Relaxed structures: Im-3m Li(110) on Pm-3m FeCo(110)

4 cells of Li(110) on 3 of FeCo(110), with [1-10] along [1-11]; the film is strained by −0.3% and −0.3% in the plane and +0.2% along its normal. The learned potential PET-MAD placed the film on the substrate, for up to three pairs of terminations. DFT then relaxed up to 6 Å on each side of the interface, with the rest of the substrate held and the rest of the film rigid, and the same atoms of each slab alone.

The interface (Co18Fe18Li20), relaxed in r2SCAN+rVV10:
56
Lattice="2.8279 3.9993 0 -5.6559 3.9993 0 0 0 35.84" pbc="T T F"
Fe -2.828 2 6.94
Fe 0 2 6.94
Co -4.242 3.999 6.94
Co -1.414 3.999 6.94
Co 1.414 3.999 6.94
Fe -2.828 5.999 6.94
Fe 0 0 8.94
Co -1.414 2 8.94
Co 1.414 2 8.94
Fe -2.828 3.999 8.94
Fe 0 3.999 8.94
Co -1.414 5.999 8.94
Fe -2.828 2 10.94
Fe 0 2 10.94
Co -4.242 3.999 10.94
Co -1.414 3.999 10.94
Co 1.414 3.999 10.94
Fe -2.828 5.999 10.94
Fe 0 0.001 12.939
Co -1.412 2 12.926
Co 1.412 2.001 12.928
Fe -2.829 4 12.935
Fe 0 4 12.938
Co -1.415 6 12.928
Fe -2.82 2.002 14.938
Co -4.241 4.004 14.931
Co -1.419 3.998 14.928
Co 1.413 3.998 14.931
Fe -2.832 6.001 14.944
Fe -0.002 1.998 14.952
Co -1.386 6.003 16.806
Co -1.415 1.979 16.854
Co 1.42 2.02 16.858
Fe -0.035 3.99 16.944
Fe -5.644 3.996 16.964
Fe -2.842 4.019 16.981
Li -1.7 3.045 19.217
Li 1.182 4.103 19.235
Li -4.6 5.153 19.217
Li -1.875 6.116 19.181
Li -0.37 5.07 21.748
Li -0.35 2.071 21.804
Li -3.208 4.083 21.757
Li -3.198 7.091 21.807
Li -1.798 3.061 24.309
Li 1.03 4.061 24.309
Li -4.626 5.061 24.309
Li -1.798 6.06 24.309
Li -0.386 2.06 26.729
Li -3.214 4.06 26.729
Li -0.386 5.06 26.729
Li -3.214 7.059 26.729
Li -1.802 3.068 29.094
Li 1.026 4.067 29.094
Li -4.63 5.067 29.094
Li -1.802 6.067 29.094

The strained slab of Im-3m Li(110) alone (Li20), relaxed in r2SCAN+rVV10:
20
Lattice="2.8279 3.9993 0 -5.6559 3.9993 0 0 0 23.04" pbc="T T F"
Li -1.817 3.076 6.738
Li 1.011 4.075 6.738
Li -4.645 5.075 6.738
Li -1.817 6.075 6.738
Li -0.4 2.07 9.102
Li -3.228 4.07 9.102
Li -0.4 5.07 9.102
Li -3.228 7.069 9.102
Li -1.813 3.068 11.517
Li 1.015 4.068 11.517
Li -4.641 5.068 11.517
Li -1.813 6.068 11.517
Li -0.401 2.067 13.936
Li -3.229 4.067 13.936
Li -0.401 5.067 13.936
Li -3.229 7.066 13.936
Li -1.817 3.075 16.302
Li 1.011 4.075 16.302
Li -4.645 5.074 16.302
Li -1.817 6.074 16.302
